Relaxed surfaces of PrEuTe2 (R-3m)

Miller indices refer to the conventional cell with roughly a = 4.5 Å, c = 22.7 Å. A slab's termination, or an adsorbate's site, needn't be the most stable one. Unless it was free, the lattice is the bulk crystal's, which may come from another functional.

A (10-14) slab (3 Eu, 3 Pr and 6 Te atoms, net moment 20.9 μB), relaxed in RPBE:
12
Lattice="4.5924 0 0 0 9.2933 0 0 0 22.1072" pbc="T T F"
Te 0 0.035 7.642
Te 0 4.792 7.643
Eu 2.296 2.391 7.81
Pr 2.296 7.09 8.101
Te 2.296 2.318 10.934
Pr 0 0 11.054
Eu 0 4.647 11.054
Te 2.296 6.975 11.173
Pr 2.296 2.204 14.006
Eu 2.296 6.903 14.297
Te 0 4.501 14.464
Te 0 9.258 14.465

A (10-14) slab with H added as an adsorbate (6 Eu, 1 H, 6 Pr and 12 Te atoms, net moment 41.9 μB), relaxed in RPBE with the first 16 atoms held:
25
Lattice="9.1849 0 0 0 9.2933 0 0 0 22.1072" pbc="T T F"
Te 0 0.035 6.392
Te 4.592 0.035 6.392
Te 0 4.792 6.393
Te 4.592 4.792 6.393
Eu 2.296 2.391 6.56
Eu 6.889 2.391 6.56
Pr 2.296 7.09 6.851
Pr 6.889 7.09 6.851
Te 2.296 2.318 9.684
Te 6.889 2.318 9.684
Pr 0 0 9.804
Pr 4.592 0 9.804
Eu 0 4.647 9.804
Eu 4.592 4.647 9.804
Te 2.296 6.975 9.923
Te 6.889 6.975 9.923
Pr 6.889 2.241 12.767
Eu 2.297 6.933 13.069
Eu 6.888 6.932 13.066
Pr 2.296 2.281 13.175
Te 4.63 4.567 13.177
Te 9.148 4.568 13.175
Te 4.614 9.276 13.165
Te 9.164 9.276 13.163
H 2.29 2.244 15.273

A (10-14) slab with H added as an adsorbate (6 Eu, 1 H, 6 Pr and 12 Te atoms, net moment 41.9 μB), relaxed in RPBE with the first 16 atoms held:
25
Lattice="9.1849 0 0 0 9.2933 0 0 0 22.1072" pbc="T T F"
Te 0 0.035 6.392
Te 4.592 0.035 6.392
Te 0 4.792 6.393
Te 4.592 4.792 6.393
Eu 2.296 2.391 6.56
Eu 6.889 2.391 6.56
Pr 2.296 7.09 6.851
Pr 6.889 7.09 6.851
Te 2.296 2.318 9.684
Te 6.889 2.318 9.684
Pr 0 0 9.804
Pr 4.592 0 9.804
Eu 0 4.647 9.804
Eu 4.592 4.647 9.804
Te 2.296 6.975 9.923
Te 6.889 6.975 9.923
Pr 1.93 2.265 12.895
Pr 7.255 2.265 12.895
Te 0 4.87 13.039
Eu 2.458 6.936 13.042
Eu 6.727 6.936 13.042
Te 0 8.97 13.038
Te 4.592 0.168 13.166
Te 4.592 4.408 13.214
H 0 2.262 14.033

A (10-14) slab with H added as an adsorbate (6 Eu, 1 H, 6 Pr and 12 Te atoms, net moment 41.8 μB), relaxed in RPBE with the first 16 atoms held:
25
Lattice="9.1849 0 0 0 9.2933 0 0 0 22.1072" pbc="T T F"
Te 0 0.035 6.392
Te 4.592 0.035 6.392
Te 0 4.792 6.393
Te 4.592 4.792 6.393
Eu 2.296 2.391 6.56
Eu 6.889 2.391 6.56
Pr 2.296 7.09 6.851
Pr 6.889 7.09 6.851
Te 2.296 2.318 9.684
Te 6.889 2.318 9.684
Pr 0 0 9.804
Pr 4.592 0 9.804
Eu 0 4.647 9.804
Eu 4.592 4.647 9.804
Te 2.296 6.975 9.923
Te 6.889 6.975 9.923
Pr 2.449 2.189 12.744
Pr 6.736 2.189 12.744
Te 0 0.183 13.034
Te 0 4.25 13.032
Te 4.592 4.574 13.241
Te 4.592 9.118 13.22
Eu 1.959 6.866 13.296
Eu 7.226 6.866 13.296
H 0 6.893 14.564

A (10-14) slab with H added as an adsorbate (6 Eu, 1 H, 6 Pr and 12 Te atoms, net moment 42 μB), relaxed in RPBE with the first 16 atoms held:
25
Lattice="9.1849 0 0 0 9.2933 0 0 0 22.1072" pbc="T T F"
Te 0 0.035 6.392
Te 4.592 0.035 6.392
Te 0 4.792 6.393
Te 4.592 4.792 6.393
Eu 2.296 2.391 6.56
Eu 6.889 2.391 6.56
Pr 2.296 7.09 6.851
Pr 6.889 7.09 6.851
Te 2.296 2.318 9.684
Te 6.889 2.318 9.684
Pr 0 0 9.804
Pr 4.592 0 9.804
Eu 0 4.647 9.804
Eu 4.592 4.647 9.804
Te 2.296 6.975 9.923
Te 6.889 6.975 9.923
H 3.104 4.528 11.712
Pr 7.049 2.212 12.813
Pr 2.679 2.568 12.758
Eu 2.681 6.582 13.002
Te 0.261 0.048 13.122
Eu 7.099 6.967 13.111
Te 0.139 4.527 13.215
Te 4.729 9.279 13.177
Te 5.062 4.457 14.018

A (10-14) slab with OH added as an adsorbate (6 Eu, 1 H, 1 O, 6 Pr and 12 Te atoms, net moment 41.9 μB), relaxed in RPBE with the first 16 atoms held:
26
Lattice="9.1849 0 0 0 9.2933 0 0 0 22.1072" pbc="T T F"
Te 0 0.035 6.392
Te 4.592 0.035 6.392
Te 0 4.792 6.393
Te 4.592 4.792 6.393
Eu 2.296 2.391 6.56
Eu 6.889 2.391 6.56
Pr 2.296 7.09 6.851
Pr 6.889 7.09 6.851
Te 2.296 2.318 9.684
Te 6.889 2.318 9.684
Pr 0 0 9.804
Pr 4.592 0 9.804
Eu 0 4.647 9.804
Eu 4.592 4.647 9.804
Te 2.296 6.975 9.923
Te 6.889 6.975 9.923
Pr 6.887 2.244 12.748
Eu 2.294 6.941 13.042
Eu 6.885 6.945 13.056
Te 4.634 4.582 13.172
Te 9.139 4.583 13.17
Te 4.609 9.284 13.157
Te 9.164 9.283 13.156
Pr 2.293 2.303 13.435
O 2.285 2.304 15.562
H 2.271 2.307 16.525

A (10-14) slab (6 Eu, 6 Pr and 12 Te atoms, net moment 42.1 μB), relaxed in RPBE with the first 16 atoms held:
24
Lattice="9.1849 0 0 0 9.2933 0 0 0 22.1072" pbc="T T F"
Te 0 0.035 6.392
Te 4.592 0.035 6.392
Te 0 4.792 6.393
Te 4.592 4.792 6.393
Eu 2.296 2.391 6.56
Eu 6.889 2.391 6.56
Pr 2.296 7.09 6.851
Pr 6.889 7.09 6.851
Te 2.296 2.318 9.684
Te 6.889 2.318 9.684
Pr 0 0 9.804
Pr 4.592 0 9.804
Eu 0 4.647 9.804
Eu 4.592 4.647 9.804
Te 2.296 6.975 9.923
Te 6.889 6.975 9.923
Pr 2.296 2.221 12.758
Pr 6.888 2.219 12.756
Eu 2.296 6.915 13.051
Eu 6.888 6.917 13.051
Te 4.593 4.512 13.227
Te 9.183 4.512 13.227
Te 0 9.275 13.224
Te 4.591 9.275 13.224

A (10-14) slab with C added as an adsorbate (1 C, 6 Eu, 6 Pr and 12 Te atoms, net moment 42.3 μB), relaxed in RPBE with the first 16 atoms held:
25
Lattice="9.1849 0 0 0 9.2933 0 0 0 22.1072" pbc="T T F"
Te 0 0.035 6.392
Te 4.592 0.035 6.392
Te 0 4.792 6.393
Te 4.592 4.792 6.393
Eu 2.296 2.391 6.56
Eu 6.889 2.391 6.56
Pr 2.296 7.09 6.851
Pr 6.889 7.09 6.851
Te 2.296 2.318 9.684
Te 6.889 2.318 9.684
Pr 0 0 9.804
Pr 4.592 0 9.804
Eu 0 4.647 9.804
Eu 4.592 4.647 9.804
Te 2.296 6.975 9.923
Te 6.889 6.975 9.923
C 2.296 0.432 10.793
Pr 2.296 1.8 12.774
Pr 6.889 2.062 12.802
Eu 6.889 6.684 13.105
Eu 2.296 6.772 13.059
Te 0.015 4.326 13.164
Te 4.577 4.326 13.164
Te 4.705 9.058 13.457
Te 9.072 9.058 13.457

A (10-14) slab with C added as an adsorbate (1 C, 6 Eu, 6 Pr and 12 Te atoms, net moment 42.1 μB), relaxed in RPBE with the first 16 atoms held:
25
Lattice="9.1849 0 0 0 9.2933 0 0 0 22.1072" pbc="T T F"
Te 0 0.035 6.392
Te 4.592 0.035 6.392
Te 0 4.792 6.393
Te 4.592 4.792 6.393
Eu 2.296 2.391 6.56
Eu 6.889 2.391 6.56
Pr 2.296 7.09 6.851
Pr 6.889 7.09 6.851
Te 2.296 2.318 9.684
Te 6.889 2.318 9.684
Pr 0 0 9.804
Pr 4.592 0 9.804
Eu 0 4.647 9.804
Eu 4.592 4.647 9.804
Te 2.296 6.975 9.923
Te 6.889 6.975 9.923
C 0 0.571 12.186
Pr 1.986 1.885 12.797
Pr 7.199 1.885 12.797
Te 4.592 4.43 13.114
Eu 2.302 6.819 13.099
Eu 6.883 6.819 13.099
Te 0 4.432 13.201
Te 4.592 9.185 13.185
Te 0 9.072 14.308

A (10-14) slab with O added as an adsorbate (6 Eu, 1 O, 6 Pr and 12 Te atoms, net moment 42 μB), relaxed in RPBE with the first 16 atoms held:
25
Lattice="9.1849 0 0 0 9.2933 0 0 0 22.1072" pbc="T T F"
Te 0 0.035 6.392
Te 4.592 0.035 6.392
Te 0 4.792 6.393
Te 4.592 4.792 6.393
Eu 2.296 2.391 6.56
Eu 6.889 2.391 6.56
Pr 2.296 7.09 6.851
Pr 6.889 7.09 6.851
Te 2.296 2.318 9.684
Te 6.889 2.318 9.684
Pr 0 0 9.804
Pr 4.592 0 9.804
Eu 0 4.647 9.804
Eu 4.592 4.647 9.804
Te 2.296 6.975 9.923
Te 6.889 6.975 9.923
Te 0 4.997 12.924
Te 0 8.91 12.911
Eu 2.507 6.954 13.052
Eu 6.678 6.954 13.052
Te 4.592 0.189 13.2
Pr 1.819 2.309 13.24
Pr 7.366 2.309 13.24
Te 4.592 4.444 13.276
O 0 2.286 14.46

A (10-14) slab with O added as an adsorbate (6 Eu, 1 O, 6 Pr and 12 Te atoms, net moment 42 μB), relaxed in RPBE with the first 16 atoms held:
25
Lattice="9.1849 0 0 0 9.2933 0 0 0 22.1072" pbc="T T F"
Te 0 0.035 6.392
Te 4.592 0.035 6.392
Te 0 4.792 6.393
Te 4.592 4.792 6.393
Eu 2.296 2.391 6.56
Eu 6.889 2.391 6.56
Pr 2.296 7.09 6.851
Pr 6.889 7.09 6.851
Te 2.296 2.318 9.684
Te 6.889 2.318 9.684
Pr 0 0 9.804
Pr 4.592 0 9.804
Eu 0 4.647 9.804
Eu 4.592 4.647 9.804
Te 2.296 6.975 9.923
Te 6.889 6.975 9.923
Pr 6.889 2.47 12.772
Te 4.891 0.012 12.966
Te 8.886 0.012 12.966
Eu 6.889 6.759 13.061
Te 0.084 4.563 13.322
Te 4.509 4.563 13.322
Pr 2.296 1.954 13.461
Eu 2.296 7.628 13.965
O 2.296 0.37 14.87

A (10-14) slab with N added as an adsorbate (6 Eu, 1 N, 6 Pr and 12 Te atoms, net moment 42.4 μB), relaxed in RPBE with the first 16 atoms held:
25
Lattice="9.1849 0 0 0 9.2933 0 0 0 22.1072" pbc="T T F"
Te 0 0.035 6.392
Te 4.592 0.035 6.392
Te 0 4.792 6.393
Te 4.592 4.792 6.393
Eu 2.296 2.391 6.56
Eu 6.889 2.391 6.56
Pr 2.296 7.09 6.851
Pr 6.889 7.09 6.851
Te 2.296 2.318 9.684
Te 6.889 2.318 9.684
Pr 0 0 9.804
Pr 4.592 0 9.804
Eu 0 4.647 9.804
Eu 4.592 4.647 9.804
Te 2.296 6.975 9.923
Te 6.889 6.975 9.923
Te 0.001 4.865 12.977
Te 0 9.175 12.958
Eu 2.45 7.01 13.114
Eu 6.737 7.01 13.113
Te 4.594 0.166 13.217
Te 4.594 4.594 13.457
Pr 1.805 2.392 14.053
Pr 7.394 2.392 14.069
N 0.011 2.35 15.228

A (10-14) slab with N added as an adsorbate (6 Eu, 1 N, 6 Pr and 12 Te atoms, net moment 42.4 μB), relaxed in RPBE with the first 16 atoms held:
25
Lattice="9.1849 0 0 0 9.2933 0 0 0 22.1072" pbc="T T F"
Te 0 0.035 6.392
Te 4.592 0.035 6.392
Te 0 4.792 6.393
Te 4.592 4.792 6.393
Eu 2.296 2.391 6.56
Eu 6.889 2.391 6.56
Pr 2.296 7.09 6.851
Pr 6.889 7.09 6.851
Te 2.296 2.318 9.684
Te 6.889 2.318 9.684
Pr 0 0 9.804
Pr 4.592 0 9.804
Eu 0 4.647 9.804
Eu 4.592 4.647 9.804
Te 2.296 6.975 9.923
Te 6.889 6.975 9.923
N 0 0.978 11.801
Pr 1.842 1.648 12.882
Pr 7.342 1.648 12.882
Te 4.592 4.318 13.107
Te 4.592 9.067 13.105
Te 0 4.319 13.245
Eu 2.28 6.664 13.307
Eu 6.905 6.664 13.307
Te 0 8.729 14.732
